Relaxed surfaces of NiMgP2O7 (C2)

Miller indices refer to the conventional cell with roughly a = 6.5 Å, b = 8.3 Å, c = 4.5 Å, beta = 104.0°. A slab's termination, or an adsorbate's site, needn't be the most stable one. Unless it was free, the lattice is the bulk crystal's, which may come from another functional.

A (110) slab (8 Mg, 8 Ni, 56 O and 16 P atoms), relaxed in r2SCAN+U with the first 36 atoms held:
88
Lattice="-3.9723 8.894 0 -10.4855 0 0 0 0 23.166" pbc="T T F"
O -9.678 2.263 8.245
O -4.435 2.263 8.245
O -9.043 6.71 8.245
O -3.8 6.71 8.245
P -10.839 1.55 8.933
P -5.597 1.55 8.933
P -10.204 5.997 8.933
P -4.961 5.997 8.933
Ni -8.284 3.452 9.426
Ni -3.042 3.452 9.426
Ni -12.892 7.899 9.426
Ni -7.649 7.899 9.426
O -6.483 2.503 9.717
O -1.24 2.503 9.717
O -11.09 6.951 9.717
O -5.848 6.951 9.717
O -10.434 0.337 9.761
O -5.191 0.337 9.761
O -9.799 4.784 9.761
O -4.556 4.784 9.761
O -7.922 0.251 10.911
O -2.68 0.251 10.911
O -12.53 4.698 10.911
O -7.287 4.698 10.911
O -9.21 2.469 10.961
O -3.967 2.469 10.961
O -8.575 6.916 10.961
O -3.332 6.916 10.961
Mg -10.722 3.8 11.294
Mg -5.479 3.8 11.294
Mg -10.087 8.247 11.294
Mg -4.844 8.247 11.294
P -8.735 1.246 11.736
P -3.493 1.246 11.736
P -8.1 5.693 11.736
P -2.857 5.693 11.736
O -8.024 1.28 5.798
O -2.782 1.278 5.797
O -12.631 5.728 5.797
O -7.39 5.726 5.798
O -10.839 3.855 5.979
O -5.598 3.853 5.98
O -10.205 8.3 5.979
O -4.962 8.3 5.98
Mg -9.17 2.81 6.429
Mg -3.928 2.807 6.429
Mg -8.535 7.256 6.429
Mg -3.292 7.256 6.43
P -7.304 0.248 6.642
P -2.061 0.247 6.643
P -11.911 4.695 6.642
P -6.669 4.694 6.643
O -7.74 3.864 7.398
O -2.498 3.864 7.394
O -12.347 8.311 7.396
O -7.105 8.311 7.397
O -6.542 1.069 7.778
O -1.3 1.07 7.778
O -11.151 5.514 7.78
O -5.907 5.516 7.779
O -9.935 0.611 12.439
O -4.693 0.61 12.438
O -9.299 5.058 12.439
O -4.057 5.058 12.439
O -7.666 1.707 12.793
O -2.426 1.704 12.797
O -12.273 6.153 12.793
O -7.031 6.155 12.793
O -11.202 3.412 13.303
O -5.957 3.412 13.305
O -10.565 7.858 13.305
O -5.32 7.858 13.304
P -7.024 2.53 14.006
P -1.781 2.53 14.006
P -11.632 6.976 14.006
P -6.388 6.977 14.006
Ni -10.387 0.011 14.258
Ni -5.145 0.011 14.257
Ni -9.752 4.457 14.257
Ni -4.509 4.459 14.258
O -8.153 3.316 14.642
O -2.912 3.315 14.642
O -12.761 7.761 14.642
O -7.516 7.765 14.642
O -6.333 1.492 14.869
O -1.088 1.494 14.87
O -10.94 5.938 14.869
O -5.697 5.94 14.869

A (110) slab (8 Mg, 8 Ni, 56 O and 16 P atoms), relaxed in r2SCAN+U with the first 28 atoms held:
88
Lattice="-3.9723 8.894 0 -10.4855 0 0 0 0 23.166" pbc="T T F"
O -6.333 1.492 5.797
O -1.088 1.494 5.797
O -10.94 5.938 5.797
O -5.697 5.94 5.797
O -8.153 3.316 6.025
O -2.912 3.315 6.025
O -12.761 7.761 6.025
O -7.516 7.765 6.025
Ni -10.387 0.011 6.409
Ni -5.145 0.011 6.41
Ni -9.752 4.457 6.409
Ni -4.509 4.459 6.408
P -7.024 2.53 6.66
P -1.781 2.53 6.66
P -11.632 6.976 6.66
P -6.388 6.977 6.661
O -11.202 3.412 7.364
O -5.957 3.412 7.362
O -10.565 7.858 7.362
O -5.32 7.858 7.363
O -7.666 1.707 7.874
O -2.426 1.704 7.87
O -12.273 6.153 7.873
O -7.031 6.155 7.874
O -9.935 0.611 8.227
O -4.693 0.61 8.229
O -9.299 5.058 8.227
O -4.057 5.058 8.228
P -8.756 1.29 8.922
P -3.514 1.289 8.922
P -8.121 5.736 8.922
P -2.878 5.736 8.922
Mg -10.803 3.851 9.378
Mg -5.559 3.85 9.377
Mg -10.167 8.297 9.377
Mg -4.924 8.297 9.377
O -9.21 2.564 9.613
O -3.966 2.564 9.612
O -8.575 7.01 9.613
O -3.332 7.011 9.612
O -7.998 0.323 9.822
O -2.755 0.323 9.822
O -12.606 4.77 9.823
O -7.362 4.77 9.822
O -6.469 2.564 10.765
O -1.227 2.564 10.765
O -11.077 7.011 10.765
O -5.834 7.011 10.765
O -10.559 0.319 10.993
O -5.316 0.319 10.993
O -9.924 4.766 10.993
O -4.681 4.766 10.993
Ni -8.294 3.496 11.197
Ni -3.052 3.496 11.198
Ni -12.902 7.943 11.198
Ni -7.659 7.943 11.198
P -10.944 1.62 11.684
P -5.701 1.62 11.684
P -10.308 6.067 11.684
P -5.066 6.067 11.684
O -9.718 2.257 12.334
O -4.475 2.257 12.334
O -9.083 6.704 12.335
O -3.84 6.704 12.334
O -6.75 1.327 12.813
O -1.508 1.326 12.813
O -11.358 5.773 12.813
O -6.115 5.773 12.813
O -7.802 3.96 13.189
O -2.559 3.96 13.189
O -12.41 8.407 13.189
O -7.167 8.407 13.189
P -7.402 0.388 13.939
P -2.159 0.388 13.939
P -12.01 4.835 13.939
P -6.767 4.835 13.939
Mg -9.252 2.91 14.13
Mg -4.009 2.91 14.13
Mg -8.617 7.357 14.13
Mg -3.374 7.357 14.13
O -10.874 4.032 14.537
O -5.631 4.032 14.536
O -10.238 8.48 14.536
O -4.996 8.479 14.536
O -8.149 1.363 14.826
O -2.906 1.363 14.826
O -12.757 5.81 14.826
O -7.514 5.81 14.826

A (110) slab with CO added as an adsorbate (1 C, 8 Mg, 8 Ni, 57 O and 16 P atoms, net moment 2 μB), relaxed in r2SCAN+U with the first 28 atoms held:
90
Lattice="-3.9723 8.894 0 -10.4855 0 0 0 0 23.166" pbc="T T F"
O -8.024 1.28 5.798
O -2.782 1.278 5.797
O -12.631 5.728 5.797
O -7.39 5.726 5.798
O -10.839 3.855 5.979
O -5.598 3.853 5.979
O -10.205 8.3 5.979
O -4.962 8.3 5.979
Mg -9.17 2.81 6.429
Mg -3.928 2.807 6.429
Mg -8.535 7.256 6.429
Mg -3.292 7.256 6.43
P -7.304 0.248 6.642
P -2.061 0.247 6.642
P -11.911 4.695 6.641
P -6.669 4.694 6.642
O -7.74 3.864 7.397
O -2.498 3.864 7.394
O -12.347 8.311 7.396
O -7.105 8.311 7.397
O -6.542 1.069 7.778
O -1.3 1.07 7.778
O -11.151 5.514 7.78
O -5.907 5.516 7.778
O -9.678 2.263 8.244
O -4.435 2.263 8.244
O -9.043 6.71 8.244
O -3.8 6.71 8.244
P -10.84 1.541 8.916
P -5.591 1.535 8.915
P -10.207 5.995 8.922
P -4.963 5.993 8.918
Ni -8.213 3.437 9.408
Ni -2.978 3.418 9.395
Ni -12.821 7.891 9.399
Ni -7.567 7.867 9.422
O -5.145 0.278 9.643
O -10.413 0.293 9.672
O -4.539 4.74 9.67
O -9.779 4.755 9.698
O -6.391 2.474 9.808
O -1.178 2.476 9.787
O -5.772 6.934 9.803
O -11.015 6.951 9.788
O -12.526 4.732 10.677
O -7.904 0.274 10.762
O -7.288 4.659 10.81
O -2.659 0.237 10.863
O -9.101 2.527 10.998
O -8.468 6.916 11.04
O -3.202 6.98 11.017
O -3.801 2.509 11.059
Mg -10.77 3.749 11.19
Mg -5.445 3.784 11.22
Mg -10.084 8.229 11.192
Mg -4.819 8.233 11.254
P -2.753 5.667 11.643
P -8.653 1.241 11.671
P -3.474 1.186 11.738
P -7.97 5.659 11.739
O -4.761 0.556 12.281
O -9.841 0.594 12.376
O -3.928 5.034 12.376
O -9.098 5.046 12.578
O -6.743 6.051 12.649
O -7.536 1.606 12.725
O -12.063 5.981 12.655
O -2.601 1.397 13.023
O -11.364 3.242 12.971
O -5.819 3.35 13.196
O -10.515 7.821 13.182
O -5.199 7.823 13.281
P -1.741 2.448 13.917
P -6.873 2.466 13.894
P -11.524 6.876 13.861
P -6.252 6.89 13.927
Ni -9.029 8.818 14.113
Ni -4.36 4.394 14.185
Ni -14.251 8.886 14.187
Ni -9.377 4.597 14.401
O -7.978 3.28 14.542
O -12.698 7.583 14.5
O -7.465 7.607 14.488
O -2.801 3.274 14.641
O -6.196 1.442 14.782
O -0.914 1.517 14.802
O -10.763 5.895 14.752
O -5.574 5.867 14.817
C -9.721 4.105 16.108
O -9.923 3.801 17.171

A (110) slab with CO added as an adsorbate (1 C, 8 Mg, 8 Ni, 57 O and 16 P atoms), relaxed in r2SCAN+U with the first 28 atoms held:
90
Lattice="-3.9723 8.894 0 -10.4855 0 0 0 0 23.166" pbc="T T F"
O -8.024 1.28 5.798
O -2.782 1.278 5.797
O -12.631 5.728 5.797
O -7.39 5.726 5.798
O -10.839 3.855 5.979
O -5.598 3.853 5.979
O -10.205 8.3 5.979
O -4.962 8.3 5.979
Mg -9.17 2.81 6.429
Mg -3.928 2.807 6.429
Mg -8.535 7.256 6.429
Mg -3.292 7.256 6.43
P -7.304 0.248 6.642
P -2.061 0.247 6.642
P -11.911 4.695 6.641
P -6.669 4.694 6.642
O -7.74 3.864 7.397
O -2.498 3.864 7.394
O -12.347 8.311 7.396
O -7.105 8.311 7.397
O -6.542 1.069 7.778
O -1.3 1.07 7.778
O -11.151 5.514 7.78
O -5.907 5.516 7.778
O -9.678 2.263 8.244
O -4.435 2.263 8.244
O -9.043 6.71 8.244
O -3.8 6.71 8.244
P -10.839 1.543 8.919
P -5.594 1.54 8.918
P -10.204 5.988 8.92
P -4.959 5.986 8.918
Ni -8.211 3.429 9.404
Ni -2.961 3.43 9.4
Ni -12.821 7.876 9.395
Ni -7.578 7.86 9.408
O -10.41 0.29 9.666
O -5.159 0.287 9.664
O -9.772 4.741 9.677
O -4.525 4.734 9.665
O -6.401 2.48 9.803
O -1.16 2.483 9.804
O -11.014 6.931 9.799
O -5.771 6.92 9.806
O -7.913 0.248 10.746
O -2.661 0.239 10.763
O -12.51 4.698 10.772
O -7.288 4.675 10.79
O -9.083 2.514 11.012
O -3.834 2.506 11.012
O -8.46 6.937 11.037
O -3.204 6.961 11.014
Mg -10.704 3.786 11.238
Mg -5.466 3.78 11.222
Mg -10.08 8.229 11.211
Mg -4.832 8.223 11.22
P -8.644 1.215 11.671
P -3.413 1.204 11.672
P -8.028 5.641 11.712
P -2.776 5.662 11.681
O -9.849 0.59 12.371
O -4.616 0.567 12.36
O -9.213 5.013 12.443
O -3.983 5.028 12.367
O -7.496 1.535 12.703
O -2.299 1.525 12.745
O -6.869 5.976 12.734
O -12.153 5.989 12.754
O -11.157 3.339 13.209
O -5.843 3.308 13.207
O -10.526 7.81 13.185
O -5.261 7.79 13.22
P -6.885 2.4 13.91
P -1.703 2.431 13.919
P -11.561 6.922 13.917
P -6.288 6.868 13.927
Ni -9.025 8.779 14.148
Ni -4.419 4.375 14.166
Ni -14.29 8.837 14.159
Ni -9.714 4.341 14.276
O -8.025 3.166 14.531
O -2.85 3.196 14.546
O -7.454 7.618 14.54
O -12.722 7.693 14.513
O -6.179 1.385 14.789
O -0.98 1.44 14.818
O -5.564 5.874 14.815
O -10.846 5.962 14.836
C -10.137 3.676 16.181
O -10.298 3.377 17.249

A (110) slab with H2O added as an adsorbate (2 H, 8 Mg, 8 Ni, 57 O and 16 P atoms, net moment 2 μB), relaxed in r2SCAN+U with the first 28 atoms held:
91
Lattice="-3.9723 8.894 0 -10.4855 0 0 0 0 23.166" pbc="T T F"
O -8.024 1.28 5.798
O -2.782 1.278 5.797
O -12.631 5.728 5.797
O -7.39 5.726 5.798
O -10.839 3.855 5.979
O -5.598 3.853 5.979
O -10.205 8.3 5.979
O -4.962 8.3 5.979
Mg -9.17 2.81 6.429
Mg -3.928 2.807 6.429
Mg -8.535 7.256 6.429
Mg -3.292 7.256 6.43
P -7.304 0.248 6.642
P -2.061 0.247 6.642
P -11.911 4.695 6.641
P -6.669 4.694 6.642
O -7.74 3.864 7.397
O -2.498 3.864 7.394
O -12.347 8.311 7.396
O -7.105 8.311 7.397
O -6.542 1.069 7.778
O -1.3 1.07 7.778
O -11.151 5.514 7.78
O -5.907 5.516 7.778
O -9.678 2.263 8.244
O -4.435 2.263 8.244
O -9.043 6.71 8.244
O -3.8 6.71 8.244
P -10.84 1.541 8.913
P -5.592 1.537 8.916
P -10.207 5.997 8.921
P -4.964 5.994 8.919
Ni -8.203 3.447 9.413
Ni -2.987 3.42 9.397
Ni -12.826 7.891 9.398
Ni -7.569 7.867 9.423
O -5.142 0.281 9.646
O -10.417 0.296 9.676
O -4.545 4.742 9.674
O -9.775 4.757 9.696
O -6.388 2.477 9.81
O -1.184 2.477 9.779
O -5.772 6.941 9.798
O -11.016 6.951 9.787
O -7.909 0.275 10.742
O -12.532 4.742 10.669
O -7.28 4.67 10.819
O -2.652 0.238 10.89
O -9.096 2.537 10.997
O -8.466 6.922 11.027
O -3.211 6.982 11.019
O -3.796 2.508 11.082
Mg -10.778 3.741 11.154
Mg -5.448 3.786 11.238
Mg -10.088 8.227 11.196
Mg -4.818 8.233 11.258
P -2.76 5.668 11.642
P -8.634 1.25 11.664
P -7.955 5.679 11.745
P -3.485 1.179 11.754
O -4.772 0.545 12.281
O -9.817 0.612 12.386
O -3.934 5.029 12.372
O -9.065 5.086 12.606
O -6.712 6.102 12.627
O -7.484 1.605 12.68
O -12.082 5.985 12.663
O -11.423 3.23 12.913
O -2.641 1.381 13.075
O -5.832 3.367 13.225
O -10.522 7.809 13.185
O -5.181 7.856 13.299
P -6.888 2.458 13.9
P -1.772 2.462 13.895
P -11.53 6.871 13.872
P -6.244 6.916 13.928
Ni -9.043 8.81 14.116
Ni -10.245 -0.001 14.189
Ni -4.382 4.415 14.189
Ni -9.432 4.53 14.373
O -8.034 3.216 14.524
O -12.7 7.591 14.512
O -7.455 7.633 14.487
O -2.794 3.307 14.65
O -6.204 1.427 14.776
O -0.887 1.585 14.807
O -10.788 5.881 14.76
O -5.571 5.89 14.816
H -10.455 2.891 15.745
O -10.096 3.779 15.99
H -10.87 4.337 16.173

A (110) slab with H2O added as an adsorbate (2 H, 8 Mg, 8 Ni, 57 O and 16 P atoms), relaxed in r2SCAN+U with the first 28 atoms held:
91
Lattice="-3.9723 8.894 0 -10.4855 0 0 0 0 23.166" pbc="T T F"
O -8.024 1.28 5.798
O -2.782 1.278 5.797
O -12.631 5.728 5.797
O -7.39 5.726 5.798
O -10.839 3.855 5.979
O -5.598 3.853 5.979
O -10.205 8.3 5.979
O -4.962 8.3 5.979
Mg -9.17 2.81 6.429
Mg -3.928 2.807 6.429
Mg -8.535 7.256 6.429
Mg -3.292 7.256 6.43
P -7.304 0.248 6.642
P -2.061 0.247 6.642
P -11.911 4.695 6.641
P -6.669 4.694 6.642
O -7.74 3.864 7.397
O -2.498 3.864 7.394
O -12.347 8.311 7.396
O -7.105 8.311 7.397
O -6.542 1.069 7.778
O -1.3 1.07 7.778
O -11.151 5.514 7.78
O -5.907 5.516 7.778
O -9.678 2.263 8.244
O -4.435 2.263 8.244
O -9.043 6.71 8.244
O -3.8 6.71 8.244
P -10.839 1.543 8.919
P -5.593 1.539 8.917
P -10.203 5.988 8.92
P -4.959 5.985 8.918
Ni -8.207 3.429 9.403
Ni -2.962 3.428 9.403
Ni -12.823 7.873 9.395
Ni -7.576 7.861 9.408
O -10.412 0.289 9.666
O -5.156 0.285 9.661
O -9.77 4.74 9.674
O -4.525 4.733 9.665
O -6.399 2.477 9.805
O -1.161 2.483 9.804
O -11.015 6.928 9.8
O -5.769 6.922 9.805
O -7.919 0.243 10.74
O -2.657 0.24 10.783
O -12.511 4.698 10.773
O -7.283 4.677 10.784
O -9.081 2.514 11.009
O -3.829 2.506 11.025
O -8.459 6.938 11.028
O -3.206 6.959 11.019
Mg -10.699 3.788 11.232
Mg -5.468 3.779 11.227
Mg -10.083 8.226 11.21
Mg -4.828 8.223 11.222
P -8.642 1.214 11.666
P -3.428 1.197 11.684
P -8.024 5.644 11.705
P -2.783 5.658 11.684
O -4.643 0.557 12.347
O -9.85 0.595 12.37
O -9.203 5.018 12.439
O -3.995 5.021 12.361
O -7.487 1.528 12.689
O -6.859 5.99 12.719
O -2.353 1.5 12.806
O -12.175 5.976 12.773
O -11.17 3.327 13.181
O -5.858 3.312 13.217
O -10.537 7.794 13.185
O -5.255 7.799 13.227
P -6.902 2.395 13.911
P -1.713 2.446 13.915
P -11.572 6.915 13.926
P -6.289 6.875 13.923
Ni -9.039 8.776 14.144
Ni -4.434 4.379 14.165
Ni -14.285 8.844 14.159
Ni -9.698 4.337 14.278
O -8.056 3.137 14.524
O -7.457 7.625 14.53
O -12.729 7.695 14.521
O -2.836 3.231 14.564
O -6.188 1.379 14.784
O -0.975 1.47 14.836
O -5.57 5.879 14.813
O -10.867 5.954 14.851
H -10.655 2.789 16.025
O -10.294 3.69 16.112
H -11.031 4.275 16.33

A (110) slab (8 Mg, 8 Ni, 56 O and 16 P atoms), relaxed in r2SCAN+U with the first 28 atoms held:
88
Lattice="-3.9723 8.894 0 -10.4855 0 0 0 0 23.166" pbc="T T F"
O -8.024 1.28 5.798
O -2.782 1.278 5.797
O -12.631 5.728 5.797
O -7.39 5.726 5.798
O -10.839 3.855 5.979
O -5.598 3.853 5.979
O -10.205 8.3 5.979
O -4.962 8.3 5.979
Mg -9.17 2.81 6.429
Mg -3.928 2.807 6.429
Mg -8.535 7.256 6.429
Mg -3.292 7.256 6.43
P -7.304 0.248 6.642
P -2.061 0.247 6.642
P -11.911 4.695 6.641
P -6.669 4.694 6.642
O -7.74 3.864 7.397
O -2.498 3.864 7.394
O -12.347 8.311 7.396
O -7.105 8.311 7.397
O -6.542 1.069 7.778
O -1.3 1.07 7.778
O -11.151 5.514 7.78
O -5.907 5.516 7.778
O -9.678 2.263 8.244
O -4.435 2.263 8.244
O -9.043 6.71 8.244
O -3.8 6.71 8.244
P -10.838 1.541 8.919
P -5.595 1.541 8.919
P -10.202 5.988 8.919
P -4.96 5.988 8.919
Ni -8.21 3.426 9.401
Ni -2.967 3.427 9.4
Ni -12.818 7.873 9.4
Ni -7.575 7.873 9.401
O -10.406 0.289 9.668
O -5.163 0.289 9.668
O -9.77 4.737 9.669
O -4.528 4.736 9.668
O -6.404 2.48 9.804
O -1.161 2.48 9.803
O -11.011 6.927 9.803
O -5.769 6.927 9.804
O -7.908 0.242 10.765
O -2.665 0.242 10.765
O -12.515 4.689 10.764
O -7.272 4.689 10.765
O -9.084 2.507 11.017
O -3.841 2.507 11.015
O -8.448 6.955 11.017
O -3.206 6.954 11.016
Mg -10.71 3.78 11.226
Mg -5.466 3.78 11.227
Mg -10.074 8.226 11.226
Mg -4.831 8.227 11.226
P -8.649 1.209 11.681
P -3.407 1.209 11.68
P -8.014 5.656 11.681
P -2.771 5.656 11.68
O -9.852 0.578 12.379
O -4.609 0.578 12.379
O -9.215 5.025 12.379
O -3.973 5.025 12.379
O -7.516 1.536 12.728
O -2.275 1.538 12.727
O -12.123 5.985 12.726
O -6.879 5.984 12.726
O -11.136 3.339 13.223
O -5.893 3.339 13.223
O -10.5 7.786 13.223
O -5.257 7.786 13.223
P -6.929 2.425 13.928
P -1.687 2.425 13.928
P -11.537 6.873 13.928
P -6.294 6.872 13.928
Ni -9.667 4.367 14.175
Ni -4.424 4.367 14.175
Ni -14.275 8.814 14.175
Ni -9.032 8.814 14.174
O -8.093 3.182 14.535
O -2.851 3.182 14.535
O -12.701 7.629 14.535
O -7.458 7.629 14.534
O -6.213 1.422 14.811
O -0.972 1.421 14.811
O -10.822 5.868 14.81
O -5.578 5.869 14.811
